Relaxed structures: P-3m1 CaMg2Sb2(0001) on Fm-3m Li2Se(110)

5 cells of CaMg2Sb2(0001) on 4 of Li2Se(110), with [1-100] along [1-10]; the film is strained by +4.5% and +2.4% in the plane and −2.0% along its normal. The learned potential PET-MAD placed the film on the substrate, for up to three pairs of terminations. DFT then relaxed up to 6 Å on each side of the interface, with the rest of the substrate held and the rest of the film rigid, and the same atoms of each slab alone.

The interface (15 Ca, 72 Li, 30 Mg, 30 Sb and 36 Se atoms), relaxed in r2SCAN+rVV10:
183
Lattice="-8.4201 0 0 -4.2101 -11.9079 0 0 0 51.84" pbc="T T F"
Se -8.416 -5.955 6.567
Se -4.207 -5.955 6.567
Se -8.416 -0.001 6.567
Se -4.207 -0.001 6.567
Li -10.523 -10.586 6.671
Li -6.313 -10.586 6.671
Li -10.521 -7.279 6.665
Li -6.311 -7.279 6.665
Li -6.313 -4.632 6.671
Li -2.103 -4.632 6.671
Li -6.311 -1.325 6.665
Li -2.101 -1.325 6.665
Li -8.421 -10.443 8.65
Li -4.211 -10.443 8.65
Se -10.522 -8.931 8.611
Se -6.312 -8.931 8.611
Li -8.421 -4.489 8.65
Li -4.211 -4.489 8.65
Se -6.312 -2.977 8.611
Se -2.102 -2.977 8.611
Li -8.42 -7.419 8.653
Li -4.21 -7.419 8.653
Li -8.42 -1.465 8.653
Li -4.21 -1.465 8.653
Li -10.525 -10.421 10.747
Li -6.315 -10.421 10.747
Li -10.521 -7.438 10.747
Li -6.311 -7.438 10.747
Li -6.315 -4.467 10.747
Li -2.105 -4.467 10.747
Li -6.311 -1.484 10.747
Li -2.101 -1.484 10.747
Se -8.419 -5.954 10.763
Se -4.209 -5.954 10.763
Se -8.419 0 10.763
Se -4.209 0 10.763
Li -8.42 -10.419 12.841
Li -4.21 -10.419 12.841
Se -10.525 -8.931 12.841
Se -6.315 -8.931 12.841
Li -8.42 -7.442 12.841
Li -4.21 -7.442 12.841
Li -8.42 -4.465 12.841
Li -4.21 -4.465 12.841
Se -6.315 -2.977 12.841
Se -2.105 -2.977 12.841
Li -8.42 -1.489 12.841
Li -4.21 -1.489 12.841
Li -10.525 -10.419 14.946
Li -6.315 -10.419 14.946
Li -10.525 -7.442 14.946
Li -6.315 -7.442 14.946
Se -8.42 -5.954 14.946
Se -4.21 -5.954 14.946
Li -6.315 -4.465 14.946
Li -2.105 -4.465 14.946
Li -6.315 -1.489 14.946
Li -2.105 -1.489 14.946
Se -4.21 0 14.946
Se 0 0 14.946
Li -8.42 -10.419 17.052
Li -4.21 -10.419 17.052
Se -10.525 -8.931 17.052
Se -6.315 -8.931 17.052
Li -8.42 -7.442 17.052
Li -4.21 -7.442 17.052
Li -8.42 -4.465 17.052
Li -4.21 -4.465 17.052
Se -6.315 -2.977 17.052
Se -2.105 -2.977 17.052
Li -8.42 -1.489 17.052
Li -4.21 -1.489 17.052
Li -10.531 -10.444 19.131
Li -6.316 -10.44 19.124
Li -10.526 -7.423 19.124
Li -6.321 -7.419 19.13
Se -8.422 -5.947 19.125
Se -4.215 -5.926 19.124
Se -8.422 -0.009 19.125
Se -4.215 -0.029 19.124
Li -2.092 -4.457 19.166
Li -6.335 -4.448 19.189
Li -6.335 -1.507 19.189
Li -2.092 -1.499 19.166
Li -8.398 -10.415 21.154
Li -4.241 -10.371 21.172
Se -10.534 -8.938 21.213
Se -6.324 -8.928 21.212
Li -8.453 -7.496 21.171
Li -4.187 -7.452 21.151
Li -4.224 -4.394 21.221
Li -4.226 -1.561 21.221
Li -8.412 -4.512 21.268
Se -2.065 -2.978 21.296
Li -8.413 -1.447 21.266
Se -6.367 -2.979 21.401
Se -4.215 -5.907 23.144
Se -4.216 -0.052 23.147
Se -4.25 -11.708 23.248
Li -10.44 -10.477 23.179
Li -6.231 -7.382 23.166
Se -8.46 -6.159 23.249
Li -6.449 -10.426 23.413
Li -10.659 -7.441 23.409
Li -2.057 -4.471 23.432
Li -2.054 -1.487 23.432
Li -6.4 -4.65 23.575
Li -6.401 -1.308 23.572
Mg -4.019 -10.406 25.586
Mg -8.226 -7.48 25.581
Mg -3.963 -5.524 25.679
Mg -3.964 -0.452 25.679
Sb -2.487 -2.987 26.085
Mg -8.105 -2.99 26.152
Sb -6.745 -9.932 26.291
Sb -10.954 -7.954 26.285
Sb -6.658 -5.311 26.596
Sb -6.659 -0.669 26.593
Ca -9.51 -10.095 28.222
Ca -5.299 -7.792 28.222
Ca -9.545 -5.431 28.268
Ca -5.209 -2.99 28.275
Ca -1.126 -0.551 28.269
Sb -3.903 -10.135 30.048
Sb -8.113 -7.755 30.048
Sb -3.881 -5.383 30.031
Sb -8.129 -2.991 30.025
Sb -3.882 -0.6 30.032
Mg -6.692 -10.135 30.917
Mg -10.902 -7.754 30.917
Mg -6.692 -5.372 30.917
Mg -2.482 -2.991 30.917
Mg -6.692 -0.609 30.917
Mg -3.897 -10.136 32.932
Mg -8.107 -7.755 32.932
Mg -3.897 -5.373 32.932
Mg -8.107 -2.991 32.932
Mg -3.897 -0.61 32.932
Sb -6.693 -10.135 33.805
Sb -10.903 -7.754 33.805
Sb -6.693 -5.372 33.805
Sb -2.483 -2.991 33.805
Sb -6.693 -0.609 33.805
Ca -9.506 -10.137 35.617
Ca -5.296 -7.755 35.617
Ca -9.506 -5.374 35.617
Ca -5.296 -2.992 35.617
Ca -1.086 -0.61 35.617
Sb -3.898 -10.135 37.429
Sb -8.109 -7.753 37.429
Sb -3.898 -5.372 37.429
Sb -8.109 -2.99 37.429
Sb -3.898 -0.609 37.429
Mg -6.692 -10.135 38.302
Mg -10.902 -7.754 38.302
Mg -6.692 -5.372 38.302
Mg -2.482 -2.991 38.302
Mg -6.692 -0.609 38.302
Mg -3.897 -10.136 40.317
Mg -8.107 -7.755 40.317
Mg -3.897 -5.373 40.317
Mg -8.107 -2.991 40.317
Mg -3.897 -0.61 40.317
Sb -6.693 -10.135 41.19
Sb -10.903 -7.754 41.19
Sb -6.693 -5.372 41.19
Sb -2.483 -2.991 41.19
Sb -6.693 -0.609 41.19
Ca -9.5 -10.137 42.94
Ca -5.29 -7.756 42.94
Ca -9.5 -5.374 42.94
Ca -5.29 -2.993 42.94
Ca -1.08 -0.611 42.94
Sb -3.911 -10.137 44.841
Sb -8.121 -7.755 44.841
Sb -3.911 -5.374 44.841
Sb -8.121 -2.992 44.841
Sb -3.911 -0.611 44.841
Mg -6.707 -10.134 45.337
Mg -10.917 -7.753 45.337
Mg -6.707 -5.371 45.337
Mg -2.497 -2.99 45.337
Mg -6.707 -0.608 45.337

The strained slab of P-3m1 CaMg2Sb2(0001) alone (15 Ca, 30 Mg and 30 Sb atoms), relaxed in r2SCAN+rVV10:
75
Lattice="-8.4201 0 0 -4.2101 -11.9079 0 0 0 33.6" pbc="T T F"
Mg -3.901 -10.134 7.084
Mg -8.112 -7.751 7.088
Mg -3.903 -5.372 7.084
Mg -8.113 -2.989 7.086
Mg -3.901 -0.607 7.084
Sb -6.694 -10.135 7.568
Sb -10.905 -7.753 7.571
Sb -6.695 -5.371 7.57
Sb -2.486 -2.99 7.569
Sb -6.694 -0.609 7.569
Ca -9.522 -10.14 9.469
Ca -5.309 -7.757 9.467
Ca -9.521 -5.376 9.469
Ca -5.309 -2.994 9.468
Ca -1.101 -0.613 9.467
Sb -3.911 -10.139 11.223
Sb -8.121 -7.757 11.223
Sb -3.91 -5.375 11.224
Sb -8.12 -2.994 11.223
Sb -3.91 -0.612 11.223
Mg -6.704 -10.139 12.095
Mg -10.914 -7.758 12.095
Mg -6.704 -5.376 12.095
Mg -2.494 -2.995 12.095
Mg -6.704 -0.613 12.095
Mg -3.909 -10.14 14.11
Mg -8.119 -7.758 14.11
Mg -3.909 -5.377 14.11
Mg -8.119 -2.995 14.11
Mg -3.909 -0.614 14.11
Sb -6.705 -10.139 14.983
Sb -10.915 -7.758 14.983
Sb -6.705 -5.376 14.983
Sb -2.495 -2.995 14.983
Sb -6.705 -0.613 14.983
Ca -9.518 -10.141 16.796
Ca -5.308 -7.759 16.796
Ca -9.518 -5.377 16.796
Ca -5.308 -2.996 16.796
Ca -1.098 -0.614 16.796
Sb -3.91 -10.139 18.608
Sb -8.12 -7.757 18.608
Sb -3.91 -5.376 18.608
Sb -8.12 -2.994 18.608
Sb -3.91 -0.612 18.608
Mg -6.704 -10.139 19.48
Mg -10.914 -7.758 19.48
Mg -6.704 -5.376 19.48
Mg -2.494 -2.995 19.48
Mg -6.704 -0.613 19.48
Mg -3.909 -10.14 21.495
Mg -8.119 -7.758 21.495
Mg -3.909 -5.377 21.495
Mg -8.119 -2.995 21.495
Mg -3.909 -0.614 21.495
Sb -6.705 -10.139 22.368
Sb -10.915 -7.758 22.368
Sb -6.705 -5.376 22.368
Sb -2.495 -2.995 22.368
Sb -6.705 -0.613 22.368
Ca -9.512 -10.141 24.119
Ca -5.302 -7.76 24.119
Ca -9.512 -5.378 24.119
Ca -5.302 -2.997 24.119
Ca -1.092 -0.615 24.119
Sb -3.922 -10.141 26.02
Sb -8.133 -7.759 26.02
Sb -3.922 -5.378 26.02
Sb -8.133 -2.996 26.02
Sb -3.922 -0.615 26.02
Mg -6.719 -10.138 26.516
Mg -10.929 -7.757 26.516
Mg -6.719 -5.375 26.516
Mg -2.509 -2.993 26.516
Mg -6.719 -0.612 26.516
